Relaxed point defects in Cu2SiO3 (Cmc21)

Each is one defect in a periodic cell, named by the atoms that it adds and removes. Nearby atoms may have rearranged, and its site needn't be the most stable one. Unless it was free, the lattice is the bulk crystal's, which may come from another functional.

O in place of one Si atom (Cu24O37Si11, charge -2, atomic moments summing to 2 μB), loosely relaxed in r2SCAN:
72
Lattice="0 0 -10.0987 5.4209 7.8412 -5.0494 5.4209 -7.8412 -5.0494" pbc="T T T"
O 6.835 -3.45 -15.833
Cu 8.346 0.56 -15.573
O 6.774 1.638 -15.61
Cu 8.033 -2.079 -15.477
Cu 7.901 3.109 -15.519
O 9.501 -0.917 -15.344
Si 5.51 -4.158 -15.134
O 5.435 0.477 -13.674
O 5.678 -4.157 -13.562
O 5.443 5.739 -13.649
Cu 7.467 -3.609 -13.059
O 4.06 -1.6 -13.016
O 6.878 -1.622 -12.985
O 4.151 3.562 -12.982
O 6.833 3.608 -13.012
Cu 8.31 -0.422 -12.908
Cu 7.975 2.119 -12.906
Si 5.47 -0.849 -12.718
O 9.504 0.993 -12.704
Si 5.477 4.416 -12.676
O 5.278 -6.253 -11.628
O 5.464 -0.423 -11.136
O 5.496 4.877 -11.102
O 1.237 -0.966 -10.69
O 9.337 -1.18 -10.622
O 6.625 -3.778 -10.454
Cu 7.899 -2.398 -10.494
Cu 2.786 -2.086 -10.504
Cu 2.451 0.536 -10.481
O 4.058 1.682 -10.48
O 6.799 1.735 -10.533
Cu 2.878 3.165 -10.515
O 3.967 -3.565 -10.377
Cu 8.459 0.563 -10.417
Cu 8.031 3.174 -10.434
O 5.064 -6.011 -10.191
Si 5.452 0.912 -10.191
Si 5.459 6.132 -10.039
Si 5.259 -4.395 -9.868
O 9.253 0.951 -8.69
O 5.47 0.425 -8.622
O 1.803 0.76 -8.463
O 5.476 5.665 -8.481
Cu 2.874 -0.693 -8.27
O 5.317 -4.573 -8.232
O 4.305 -1.867 -8.06
Cu 8.305 -0.395 -7.962
Cu 3.021 2.052 -7.998
Cu 8.139 2.204 -8.013
O 4.039 3.602 -7.961
Cu 8.066 -3.124 -7.915
O 6.922 -1.651 -7.92
O 6.835 3.553 -7.899
Cu 2.974 -3.164 -7.784
Si 5.527 -0.903 -7.649
Si 5.43 4.294 -7.581
Si 5.442 -5.997 -7.4
Cu 1.27 0.367 -6.728
O 5.365 -0.463 -6.09
O 5.442 4.625 -5.98
O 5.496 -5.625 -5.818
O 4.083 -3.465 -5.503
O 4.048 1.706 -5.476
Cu 2.654 2.863 -5.464
Cu 2.892 -2.013 -5.349
O 1.398 -0.842 -5.23
Si 5.368 0.905 -5.163
Si 5.359 6.039 -5.16
Cu 2.937 -3.108 -2.896
Cu 2.907 2.165 -2.903
Cu 2.553 -0.414 -2.841
O 1.372 1.071 -2.801

O in place of one Si atom (Cu24O37Si11, charge -4, atomic moments summing to 2 μB), loosely relaxed in r2SCAN:
72
Lattice="0 0 -10.0987 5.4209 7.8412 -5.0494 5.4209 -7.8412 -5.0494" pbc="T T T"
O 9.158 0.877 -18.504
Cu 9.38 0.43 -16.67
O 6.642 -3.45 -15.862
Cu 8.517 2.904 -15.649
Cu 7.86 -2.068 -15.484
O 9.346 -0.918 -15.272
Si 5.713 1.035 -15.304
O 7.203 1.615 -15.158
O 5.244 0.496 -13.808
O 5.289 5.685 -13.662
O 5.551 -4.226 -13.569
Cu 7.353 -3.611 -13.098
O 3.976 -1.67 -13.113
O 6.75 -1.556 -13.141
Cu 7.921 2.15 -13.124
O 4.014 3.492 -13.025
O 6.713 3.613 -12.977
Cu 8.224 -0.411 -12.948
O 9.448 1.02 -12.93
Si 5.34 -0.823 -12.847
Si 5.328 4.369 -12.69
O 5.297 -0.379 -11.271
O 5.273 4.826 -11.117
O 5.054 -5.811 -10.856
O 9.614 -0.876 -10.686
O 6.96 -3.53 -10.614
Cu 8.014 -1.972 -10.609
O 6.665 1.721 -10.564
Cu 2.7 3.165 -10.557
O 1.493 -1.227 -10.501
Cu 8.333 0.613 -10.482
O 3.945 1.722 -10.472
Cu 7.893 3.142 -10.544
O 4.42 -3.534 -10.267
Cu 2.986 -2.375 -10.338
Cu 2.433 0.464 -10.321
Si 5.32 0.896 -10.259
Si 5.311 6.095 -10.064
Si 5.767 -4.582 -9.992
O 5.332 0.346 -8.72
O 5.313 5.581 -8.518
O 5.548 -4.715 -8.313
Cu 8.099 -0.617 -8.311
O 6.681 -1.83 -8.181
O 1.449 0.645 -8.182
Cu 2.761 1.973 -8.139
Cu 7.923 2.151 -8.048
Cu 7.916 -3.205 -7.878
Cu 2.68 -0.633 -7.893
O 3.867 3.533 -7.93
O 6.674 3.499 -7.899
Cu 2.892 -3.192 -7.849
O 4.121 -1.757 -7.65
Si 5.476 -0.899 -7.662
Si 5.279 4.235 -7.591
Si 5.378 -6.071 -7.407
Cu 1.296 1.076 -6.341
O 5.783 -0.318 -6.174
O 5.274 4.677 -6.02
O 5.248 -5.622 -5.839
O 4.615 2.003 -5.793
Cu 3.108 3.11 -5.699
O 3.915 -3.477 -5.447
Cu 2.706 -2.059 -5.314
O 1.24 -0.905 -5.272
Si 5.428 6.055 -5.15
Si 5.343 -4.177 -5.032
O 1.808 2.077 -4.784
Cu 2.767 2.022 -2.905
Cu 2.888 -3.233 -2.75
Cu 2.456 -0.554 -2.832
O 1.268 0.829 -2.433

O in place of one Si atom (Cu24O37Si11, charge -1, atomic moments summing to 3 μB), loosely relaxed in r2SCAN:
72
Lattice="0 0 -10.0987 5.4209 7.8412 -5.0494 5.4209 -7.8412 -5.0494" pbc="T T T"
O 6.848 -3.454 -15.828
O 6.781 1.636 -15.617
Cu 8.033 -2.063 -15.507
Cu 8.349 0.569 -15.528
Cu 7.897 3.118 -15.52
O 9.506 -0.911 -15.374
Si 5.511 -4.163 -15.155
O 5.436 0.458 -13.693
O 5.692 -4.17 -13.575
O 5.437 5.742 -13.615
Cu 7.417 -3.608 -13.065
O 6.872 -1.652 -12.99
O 4.051 -1.617 -13.015
O 4.152 3.545 -12.976
O 6.832 3.599 -13.008
Cu 8.312 -0.448 -12.911
Cu 7.966 2.106 -12.906
Si 5.461 -0.862 -12.728
O 9.49 0.98 -12.699
Si 5.476 4.404 -12.661
O 5.345 -6.218 -11.665
O 5.475 -0.414 -11.151
O 5.491 4.855 -11.081
O 9.332 -1.159 -10.575
O 1.241 -0.952 -10.649
Cu 2.895 3.171 -10.565
O 6.648 -3.798 -10.461
Cu 7.896 -2.386 -10.451
Cu 2.785 -2.086 -10.508
Cu 2.457 0.547 -10.495
O 6.823 1.722 -10.513
O 3.974 -3.561 -10.395
Cu 8.475 0.577 -10.375
O 4.069 1.695 -10.436
Cu 8.022 3.189 -10.445
O 5.046 -6.011 -10.242
Si 5.463 0.907 -10.188
Si 5.457 6.132 -10.044
Si 5.262 -4.398 -9.886
O 5.471 0.417 -8.618
O 9.222 0.962 -8.642
O 5.455 5.702 -8.473
O 1.857 0.799 -8.44
O 5.31 -4.593 -8.252
Cu 2.892 -0.689 -8.29
O 4.305 -1.878 -8.074
Cu 3.057 2.101 -8.013
Cu 8.084 2.211 -8.006
Cu 8.065 -3.143 -7.915
O 6.93 -1.666 -7.944
Cu 8.315 -0.407 -7.905
O 6.784 3.563 -7.907
O 3.971 3.694 -7.92
Cu 2.972 -3.173 -7.813
Si 5.533 -0.922 -7.659
Si 5.406 4.341 -7.564
Si 5.435 -6.012 -7.413
Cu 1.291 0.356 -6.723
O 5.384 -0.488 -6.099
O 5.433 4.65 -5.963
O 5.491 -5.631 -5.829
O 4.086 -3.467 -5.5
O 4.06 1.681 -5.542
Cu 2.905 -2.008 -5.364
Cu 2.678 2.843 -5.43
O 1.402 -0.852 -5.242
Si 5.379 0.886 -5.183
Si 5.359 6.054 -5.125
Cu 2.896 -3.102 -2.894
Cu 2.908 2.146 -2.902
Cu 2.55 -0.423 -2.844
O 1.367 1.058 -2.815

O in place of one Si atom (Cu24O37Si11, charge -3, atomic moments summing to 3 μB), loosely relaxed in r2SCAN:
72
Lattice="0 0 -10.0987 5.4209 7.8412 -5.0494 5.4209 -7.8412 -5.0494" pbc="T T T"
O 9.128 0.966 -18.504
Cu 9.407 0.542 -16.674
O 6.644 -3.481 -15.852
Cu 8.496 2.925 -15.648
Cu 7.838 -2.066 -15.52
O 9.324 -0.904 -15.376
Si 5.737 1.011 -15.311
O 7.236 1.591 -15.203
O 5.299 0.486 -13.802
O 5.492 -4.243 -13.587
O 5.29 5.69 -13.624
Cu 7.915 2.136 -13.152
Cu 7.248 -3.642 -13.101
O 3.981 -1.656 -13.114
O 6.766 -1.595 -13.108
Cu 8.233 -0.435 -12.951
O 4.018 3.481 -13.028
O 6.722 3.606 -12.968
O 9.441 0.995 -12.948
Si 5.355 -0.831 -12.838
Si 5.333 4.354 -12.675
O 5.314 -0.379 -11.262
O 5.266 4.802 -11.098
O 5.112 -5.862 -10.866
O 6.971 -3.559 -10.66
Cu 8.019 -1.996 -10.585
O 9.603 -0.866 -10.616
O 6.71 1.695 -10.554
Cu 7.878 3.165 -10.563
O 1.504 -1.222 -10.465
Cu 8.364 0.607 -10.512
Cu 2.701 3.142 -10.546
O 3.967 1.723 -10.441
O 4.434 -3.567 -10.339
Cu 3.019 -2.373 -10.336
Cu 2.467 0.45 -10.33
Si 5.345 0.893 -10.248
Si 5.27 6.093 -10.07
Si 5.775 -4.595 -10.014
O 5.376 0.36 -8.704
O 5.19 5.621 -8.513
O 5.53 -4.729 -8.34
Cu 8.135 -0.555 -8.303
O 6.742 -1.799 -8.19
O 1.459 0.634 -8.129
Cu 2.751 1.972 -8.126
Cu 7.868 2.22 -8.044
Cu 7.935 -3.202 -7.894
Cu 2.701 -0.648 -7.902
O 6.62 3.567 -7.929
Cu 2.911 -3.205 -7.846
O 3.791 3.566 -7.848
O 4.153 -1.776 -7.722
Si 5.499 -0.908 -7.672
Si 5.223 4.284 -7.575
Si 5.363 -6.078 -7.422
Cu 1.369 1.016 -6.271
O 5.797 -0.352 -6.174
O 5.257 4.705 -6
O 5.202 -5.633 -5.855
O 4.643 1.98 -5.807
Cu 3.121 3.07 -5.712
O 3.906 -3.456 -5.484
Cu 2.688 -2.054 -5.306
O 1.211 -0.917 -5.25
Si 5.312 -4.187 -5.06
Si 5.436 6.065 -5.11
O 1.844 2.073 -4.748
Cu 2.761 2.026 -2.868
Cu 2.834 -3.171 -2.768
Cu 2.458 -0.544 -2.822
O 1.264 0.833 -2.43

Cu in place of one O atom (Cu25O35Si12, charge +1), loosely relaxed in r2SCAN:
72
Lattice="0 0 -10.0987 5.4209 7.8412 -5.0494 5.4209 -7.8412 -5.0494" pbc="T T T"
O 9.634 1.056 -18.11
Cu 8.468 -0.391 -17.971
O 6.804 -3.537 -15.6
O 9.441 -0.88 -15.561
Cu 7.96 -2.073 -15.462
O 6.739 1.736 -15.488
Cu 7.957 3.153 -15.525
Cu 8.243 0.568 -15.447
O 5.31 0.433 -13.665
O 5.382 5.645 -13.667
O 5.446 -4.551 -13.58
O 3.97 -1.714 -12.976
O 6.713 -1.703 -13.034
Cu 8.216 -0.535 -12.971
Cu 7.974 2.084 -12.971
O 4.133 3.448 -13.04
O 6.864 3.593 -12.987
Cu 7.892 -3.169 -12.944
O 9.455 0.887 -12.93
Si 5.349 -0.894 -12.702
Si 5.452 4.32 -12.692
Si 5.516 -5.891 -12.637
O 5.382 -0.43 -11.132
O 5.405 4.809 -11.138
O 5.467 -5.613 -11.041
Cu 2.702 0.515 -10.679
Cu 7.958 -2.072 -10.455
O 9.477 -0.942 -10.534
O 6.834 1.695 -10.524
O 4.027 -3.517 -10.448
O 1.317 -0.872 -10.375
Cu 8.302 0.516 -10.437
O 4.131 1.749 -10.44
Cu 2.876 3.135 -10.418
Cu 7.993 3.168 -10.422
O 6.774 -3.499 -10.345
Cu 2.868 -2.035 -10.285
Si 5.475 0.893 -10.165
Si 5.359 6.118 -10.159
Si 5.396 -4.289 -10.056
Cu 1.112 0.407 -8.861
O 5.516 0.42 -8.601
O 5.29 5.613 -8.608
O 5.359 -4.775 -8.498
O 4.338 -1.841 -8.005
O 6.7 3.477 -8.032
Cu 8.092 -3.166 -7.931
Cu 2.97 -3.123 -7.864
O 7.04 -1.615 -7.884
Cu 2.667 1.92 -7.868
Cu 8.008 2.109 -7.937
O 3.926 3.454 -7.894
Cu 2.907 -0.557 -7.774
Si 5.326 4.261 -7.679
Si 5.38 -6.117 -7.558
Si 5.605 -0.908 -7.642
O 5.476 -0.444 -6.079
O 5.452 4.744 -6.109
O 5.379 -5.67 -5.968
Cu 2.484 0.55 -5.584
O 4.013 1.676 -5.528
O 4.047 -3.468 -5.449
Cu 2.827 -2.038 -5.41
O 1.316 -0.895 -5.333
Cu 2.851 3.15 -5.334
Si 5.377 6.044 -5.15
Si 5.415 -4.26 -5.108
Si 5.384 0.891 -5.134
Cu 2.772 -3.165 -2.88
Cu 2.507 -0.52 -2.923
O 1.342 0.939 -2.832
Cu 2.865 2.077 -2.831

Cu in place of one O atom (Cu25O35Si12, charge -1), loosely relaxed in r2SCAN:
72
Lattice="0 0 -10.0987 5.4209 7.8412 -5.0494 5.4209 -7.8412 -5.0494" pbc="T T T"
O 9.189 1.408 -18.238
O 9.486 -0.815 -15.656
O 6.855 -3.531 -15.595
Cu 8.011 -2.048 -15.481
O 6.713 1.76 -15.475
Cu 7.9 3.201 -15.517
Cu 8.25 0.603 -15.409
Si 5.484 -4.293 -15.186
O 5.31 0.472 -13.651
O 5.591 5.737 -13.658
O 5.603 -4.656 -13.595
O 6.68 -1.663 -13.095
O 4.318 3.509 -13.079
O 3.952 -1.671 -12.966
Cu 8.249 -0.571 -13.006
Cu 7.722 -3.207 -12.94
O 9.555 0.811 -12.924
Cu 8.037 2.012 -12.945
O 6.994 3.606 -12.937
Si 5.301 -6.061 -12.723
Si 5.33 -0.865 -12.713
Si 5.606 4.393 -12.68
O 5.242 -5.621 -11.121
O 5.411 -0.44 -11.141
O 5.495 4.889 -11.128
O 1.227 -0.881 -10.69
O 6.704 -3.573 -10.46
Cu 8.272 0.536 -10.524
O 6.799 1.726 -10.55
Cu 2.893 3.099 -10.467
O 3.961 -3.461 -10.448
Cu 7.912 -2.156 -10.434
Cu 2.775 -2.007 -10.415
O 9.373 -0.956 -10.35
O 4.113 1.691 -10.375
Cu 8.019 3.171 -10.421
Si 5.482 0.865 -10.161
Si 5.301 -4.32 -10.145
Cu 2.527 0.489 -10.135
Si 5.363 6.182 -10.116
O 5.284 -4.801 -8.583
O 5.649 0.317 -8.62
O 5.011 5.728 -8.577
Cu 3.223 -0.844 -8.134
Cu 1.176 0.078 -8.108
O 6.483 3.715 -8.098
Cu 8.254 -3.151 -7.978
O 4.702 -2.112 -7.985
Cu 3.038 1.653 -7.994
Cu 8.447 -0.227 -7.872
Cu 7.71 2.401 -7.914
O 3.788 3.471 -7.887
Cu 3.194 -3.239 -7.782
O 7.239 -1.615 -7.74
Si 5.437 -6.1 -7.601
Si 5.755 -0.982 -7.596
Si 5.101 4.383 -7.646
O 5.525 -0.44 -6.067
Cu 2.435 0.35 -6.112
O 5.228 4.769 -6.059
O 5.404 -5.636 -6.031
O 3.962 1.62 -5.485
O 4.107 -3.491 -5.368
Cu 2.868 -2.072 -5.363
Cu 2.725 3.014 -5.38
O 1.377 -0.916 -5.052
Si 5.354 0.904 -5.132
Si 5.358 6.117 -5.149
Cu 2.627 -3.012 -2.876
O 1.452 1.086 -2.873
Cu 2.976 2.191 -2.869
Cu 2.511 -0.438 -2.821

Cu in place of one Si atom (Cu25O36Si11, charge -3), relaxed in r2SCAN:
72
Lattice="0 0 -10.0987 5.4209 7.8412 -5.0494 5.4209 -7.8412 -5.0494" pbc="T T T"
O 9.217 0.787 -17.661
O 6.916 -3.383 -15.932
Cu 8.114 -1.998 -15.586
Cu 8.649 0.752 -15.462
O 9.616 -0.928 -15.375
O 6.902 1.664 -15.427
Cu 7.984 3.198 -15.428
Si 5.633 -4.166 -15.29
O 5.235 0.445 -13.753
O 5.889 -4.239 -13.709
O 5.494 5.633 -13.668
Cu 4.814 -5.631 -13.155
O 6.777 -1.559 -13.162
Cu 7.797 -3.167 -13.091
Cu 8.317 -0.449 -13.073
O 4.017 -1.753 -12.992
O 4.119 3.519 -13.004
O 6.805 3.474 -12.979
Cu 8.037 2.067 -12.852
Si 5.366 -0.87 -12.793
O 9.563 0.944 -12.727
Si 5.471 4.328 -12.679
O 5.436 -0.425 -11.22
O 5.475 4.786 -11.111
O 1.279 -0.964 -10.647
O 4.093 1.704 -10.572
Cu 2.954 3.208 -10.562
O 6.723 -3.764 -10.478
Cu 7.955 -2.343 -10.498
O 9.392 -1.085 -10.483
O 6.832 1.669 -10.484
O 5.149 -5.952 -10.4
Cu 2.839 -2.064 -10.423
Cu 8.281 0.423 -10.383
O 4.081 -3.498 -10.341
Cu 2.477 0.567 -10.334
Si 5.433 0.882 -10.236
Cu 8.17 3.034 -10.245
Si 5.565 6.1 -10.111
Si 5.351 -4.434 -9.921
O 5.381 0.382 -8.683
O 5.544 5.651 -8.533
O 5.425 -4.603 -8.27
O 1.589 0.745 -8.254
O 6.743 -1.79 -8.185
O 3.977 3.605 -8.075
Cu 7.996 -3.198 -7.97
Cu 2.717 -0.647 -8.035
Cu 8.165 -0.608 -7.954
Cu 2.839 2.095 -8.037
O 6.69 3.434 -7.981
Cu 2.904 -3.227 -7.901
O 4.143 -1.825 -7.886
Cu 7.846 2.006 -7.784
Si 5.463 -0.932 -7.705
Si 5.369 4.291 -7.648
Si 5.516 -6.059 -7.499
Cu 0.944 1.078 -6.529
O 5.552 -0.421 -6.159
O 5.378 4.68 -6.064
O 5.662 -5.656 -5.916
O 4.248 1.83 -5.675
O 4.168 -3.549 -5.554
Cu 2.725 2.821 -5.523
Cu 2.927 -2.155 -5.406
O 1.51 -0.948 -5.361
Si 5.458 0.938 -5.215
Si 5.397 6.038 -5.15
Cu 2.942 2.062 -2.975
Cu 2.92 -3.332 -2.9
O 1.407 0.968 -2.923
Cu 2.513 -0.564 -2.823

Cu in place of one Si atom (Cu25O36Si11, charge -2, atomic moments summing to 1 μB), loosely relaxed in r2SCAN:
72
Lattice="0 0 -10.0987 5.4209 7.8412 -5.0494 5.4209 -7.8412 -5.0494" pbc="T T T"
O 9.201 0.827 -17.54
O 6.865 -3.391 -15.921
Cu 8.089 -2.036 -15.574
O 6.877 1.681 -15.503
O 9.567 -0.939 -15.388
Cu 8.626 0.764 -15.408
Cu 7.978 3.201 -15.406
Si 5.582 -4.163 -15.272
O 5.257 0.459 -13.772
O 5.871 -4.289 -13.696
O 5.497 5.628 -13.669
Cu 4.828 -5.662 -13.087
Cu 7.81 -3.147 -13.083
O 6.752 -1.577 -13.145
O 4 -1.723 -13.02
Cu 8.296 -0.48 -13.044
O 4.142 3.5 -12.998
O 6.826 3.478 -12.987
Cu 8.018 2.039 -12.878
Si 5.353 -0.851 -12.799
O 9.548 0.917 -12.754
Si 5.488 4.324 -12.68
O 5.398 -0.401 -11.228
O 5.499 4.795 -11.114
O 1.304 -0.968 -10.622
Cu 2.916 3.209 -10.572
O 6.752 -3.79 -10.463
Cu 7.955 -2.338 -10.5
O 9.396 -1.07 -10.46
O 4.052 1.702 -10.488
O 6.811 1.677 -10.487
O 5.197 -5.974 -10.399
O 4.099 -3.528 -10.371
Cu 2.859 -2.089 -10.423
Cu 8.26 0.426 -10.405
Cu 2.47 0.546 -10.343
Cu 8.099 3.073 -10.304
Si 5.417 0.887 -10.221
Si 5.54 6.127 -10.139
Si 5.366 -4.448 -9.916
O 5.411 0.368 -8.672
O 5.577 5.696 -8.556
O 5.399 -4.613 -8.266
O 6.821 -1.777 -8.21
O 1.691 0.711 -8.212
O 3.989 3.642 -8.089
Cu 8.031 -3.205 -7.96
Cu 2.783 -0.715 -8.037
Cu 8.244 -0.603 -7.963
Cu 2.902 2.098 -7.996
O 6.706 3.471 -8.03
Cu 2.949 -3.258 -7.888
O 4.219 -1.882 -7.92
Si 5.517 -0.959 -7.715
Cu 7.839 2.037 -7.75
Si 5.386 4.331 -7.676
Si 5.482 -6.063 -7.487
Cu 0.924 1.009 -6.556
O 5.589 -0.46 -6.164
O 5.39 4.703 -6.087
O 5.572 -5.652 -5.901
O 4.205 1.75 -5.729
O 4.11 -3.518 -5.479
Cu 2.898 -2.06 -5.461
Cu 2.757 2.822 -5.495
O 1.442 -0.857 -5.448
Si 5.453 0.914 -5.246
Si 5.403 6.045 -5.148
Cu 2.89 -3.267 -2.915
Cu 2.504 -0.539 -2.86
O 1.399 0.985 -2.884
Cu 2.931 2.076 -2.938

Si in place of one O atom (Cu24O35Si13, charge +2), loosely relaxed in r2SCAN:
72
Lattice="0 0 -10.0987 5.4209 7.8412 -5.0494 5.4209 -7.8412 -5.0494" pbc="T T T"
O 9.289 1.082 -18.141
O 9.429 -0.905 -15.66
O 6.751 -3.516 -15.6
Cu 7.933 -2.07 -15.515
Cu 8.254 0.545 -15.46
O 6.755 1.717 -15.529
Cu 7.962 3.158 -15.538
Si 5.369 6.164 -15.086
O 5.325 -4.625 -13.708
O 5.295 0.416 -13.721
O 5.377 5.638 -13.559
O 3.97 -1.74 -13.069
O 6.694 -1.706 -13.051
Cu 8.214 -0.57 -12.989
O 9.463 0.834 -13.023
Cu 7.956 2.013 -13.01
O 4.131 3.417 -13.008
O 6.841 3.531 -12.975
Si 5.262 -6.006 -12.851
Cu 7.873 -3.162 -12.932
Si 5.327 -0.907 -12.749
Si 5.447 4.279 -12.634
O 5.487 -5.671 -11.27
O 5.257 -0.434 -11.18
O 5.435 4.766 -11.073
Cu 2.5 0.738 -10.867
O 4.041 -3.537 -10.57
O 6.791 -3.551 -10.511
Cu 7.959 -2.084 -10.477
Cu 8.236 0.516 -10.505
O 6.756 1.665 -10.539
Cu 7.916 3.138 -10.459
O 9.458 -0.893 -10.431
O 4.079 1.793 -10.447
Si 5.413 -4.361 -10.254
Cu 2.8 3.153 -10.311
Cu 2.955 -1.95 -10.227
Si 5.391 0.876 -10.209
Si 5.322 6.116 -10.149
O 1.304 -0.631 -9.968
O 5.411 -4.895 -8.706
O 5.403 0.357 -8.64
Si 1.631 0.545 -8.631
O 5.185 5.712 -8.574
Cu 8.086 -3.228 -7.991
O 4.371 -2.013 -8.026
O 6.983 -1.729 -8.021
O 6.629 3.597 -8.029
Cu 2.975 -3.251 -7.935
Cu 8.329 -0.466 -7.926
Cu 7.79 2.171 -7.937
Si 5.364 -6.14 -7.659
Si 5.583 -1.005 -7.708
Cu 3.463 1.581 -7.73
O 3.946 3.536 -7.711
Si 5.315 4.417 -7.591
Cu 2.94 -0.795 -7.545
O 5.497 -0.487 -6.151
O 5.326 -5.621 -6.107
O 5.624 4.988 -6.067
O 4.05 1.642 -5.622
O 3.957 -3.479 -5.547
Cu 2.464 0.549 -5.518
Cu 2.877 3.128 -5.356
Cu 2.773 -2.059 -5.336
Si 5.339 -4.248 -5.205
O 1.292 -0.889 -5.246
Si 5.42 0.843 -5.188
Cu 2.49 -0.585 -2.959
Cu 2.859 2.054 -2.937
Cu 2.769 -3.162 -2.845
O 1.361 0.882 -2.728

Si in place of one O atom (Cu24O35Si13, charge -2), loosely relaxed in r2SCAN:
72
Lattice="0 0 -10.0987 5.4209 7.8412 -5.0494 5.4209 -7.8412 -5.0494" pbc="T T T"
O 9.152 1.23 -18.032
O 9.501 -0.834 -15.681
O 6.757 1.741 -15.566
O 6.769 -3.494 -15.482
Cu 8.033 -2.082 -15.496
Cu 7.905 3.215 -15.468
Cu 8.271 0.576 -15.423
O 5.583 5.545 -13.819
O 5.291 -4.619 -13.567
O 5.6 0.44 -13.614
Cu 7.88 -3.294 -12.981
O 6.817 -1.757 -13.008
O 4.082 -1.608 -13.047
Cu 8.377 -0.643 -12.993
O 9.591 0.813 -12.95
Cu 7.999 1.894 -12.939
O 6.887 3.434 -12.92
O 4.21 3.571 -12.91
Si 5.483 -0.902 -12.692
Si 5.587 4.367 -12.693
Si 5.205 -5.994 -12.639
O 5.628 4.988 -11.175
O 5.508 -0.527 -11.108
O 5.158 -5.594 -11.043
O 1.24 -1.017 -10.93
O 4.148 1.647 -10.659
Cu 2.797 -1.976 -10.504
O 9.423 -1.025 -10.451
Cu 8.289 0.449 -10.465
Cu 7.975 3.134 -10.469
O 6.688 -3.56 -10.43
O 3.961 -3.426 -10.383
Cu 7.949 -2.2 -10.405
O 6.829 1.638 -10.439
Cu 2.856 3.088 -10.372
Si 5.439 0.831 -10.19
Si 5.296 -4.284 -10.084
Cu 2.446 0.654 -10.063
Si 5.446 6.263 -10.148
O 5.422 0.337 -8.621
O 5.115 5.813 -8.601
O 5.284 -4.758 -8.52
O 4.044 3.502 -8.209
O 6.688 3.817 -8.215
Si 1.393 0.438 -8.113
Cu 2.836 2.059 -7.964
Cu 8.161 -3.108 -7.862
O 4.46 -2.072 -7.944
O 6.994 -1.662 -7.862
Cu 2.826 -1.108 -7.932
Cu 8.303 -0.374 -7.888
Cu 7.751 2.381 -7.923
Cu 3.148 -3.471 -7.76
Si 5.27 4.421 -7.772
Si 5.445 -6.086 -7.565
Si 5.553 -0.959 -7.615
O 5.235 4.654 -6.165
O 5.44 -0.416 -6.07
Cu 2.463 0.591 -6.094
O 5.343 -5.611 -6.004
Cu 2.741 3.03 -5.479
O 4.018 -3.473 -5.443
Cu 2.877 -1.961 -5.385
Si 5.41 6.021 -5.266
O 4.019 1.655 -5.189
Si 5.385 -4.265 -5.066
Si 5.416 0.904 -5.078
O 1.423 -0.788 -4.983
Cu 2.816 -2.975 -2.918
Cu 2.55 -0.436 -2.832
O 1.457 1.105 -2.815
Cu 2.968 2.194 -2.795

Si in place of one O atom (Cu24O35Si13, charge +1, atomic moments summing to 0.7 μB), loosely relaxed in r2SCAN:
72
Lattice="0 0 -10.0987 5.4209 7.8412 -5.0494 5.4209 -7.8412 -5.0494" pbc="T T T"
O 9.256 1.092 -18.147
O 6.74 -3.507 -15.591
O 9.431 -0.9 -15.645
Cu 7.946 -2.079 -15.514
Cu 8.245 0.546 -15.471
O 6.754 1.725 -15.541
Cu 7.962 3.167 -15.535
Si 5.39 6.141 -15.081
O 5.3 -4.644 -13.707
O 5.321 0.421 -13.728
O 5.359 5.618 -13.555
O 3.977 -1.719 -13.065
O 6.694 -1.718 -13.065
Cu 8.211 -0.58 -12.995
O 9.461 0.828 -13.03
Cu 7.952 2.005 -13.014
O 4.121 3.414 -12.983
O 6.825 3.515 -12.954
Si 5.263 -6.045 -12.863
Cu 7.875 -3.176 -12.948
Si 5.341 -0.899 -12.756
Si 5.44 4.275 -12.614
O 5.45 -5.674 -11.278
O 5.306 -0.424 -11.19
O 5.443 4.781 -11.058
Cu 2.528 0.774 -10.84
O 4.038 -3.523 -10.569
O 6.78 -3.561 -10.525
Cu 7.971 -2.112 -10.481
Cu 8.265 0.48 -10.498
O 6.817 1.652 -10.517
O 4.154 1.836 -10.478
Cu 7.949 3.149 -10.466
O 9.472 -0.932 -10.445
Si 5.4 -4.367 -10.267
Cu 2.819 3.174 -10.278
Cu 2.943 -1.946 -10.211
Si 5.426 0.889 -10.22
Si 5.325 6.128 -10.125
O 1.3 -0.669 -9.994
O 5.401 -4.897 -8.719
O 5.417 0.347 -8.658
Si 1.585 0.528 -8.612
O 5.165 5.725 -8.55
O 6.63 3.625 -8.05
Cu 8.086 -3.224 -7.969
O 4.371 -2.023 -8.02
O 6.973 -1.735 -8.015
Cu 2.976 -3.28 -7.91
Cu 8.313 -0.466 -7.931
Cu 7.784 2.204 -7.933
Cu 3.436 1.591 -7.847
Si 5.356 -6.136 -7.664
Si 5.573 -1.004 -7.711
O 3.954 3.54 -7.697
Cu 2.91 -0.836 -7.551
Si 5.313 4.421 -7.582
O 5.497 -0.476 -6.158
O 5.295 -5.598 -6.123
O 5.63 4.948 -6.049
Cu 2.466 0.553 -5.572
O 4.053 1.653 -5.61
O 3.968 -3.447 -5.533
Cu 2.854 3.106 -5.383
Cu 2.763 -2.042 -5.329
Si 5.336 -4.244 -5.196
O 1.289 -0.875 -5.18
Si 5.415 0.855 -5.197
Cu 2.773 -3.143 -2.854
Cu 2.497 -0.563 -2.949
Cu 2.844 2.054 -2.913
O 1.345 0.889 -2.727
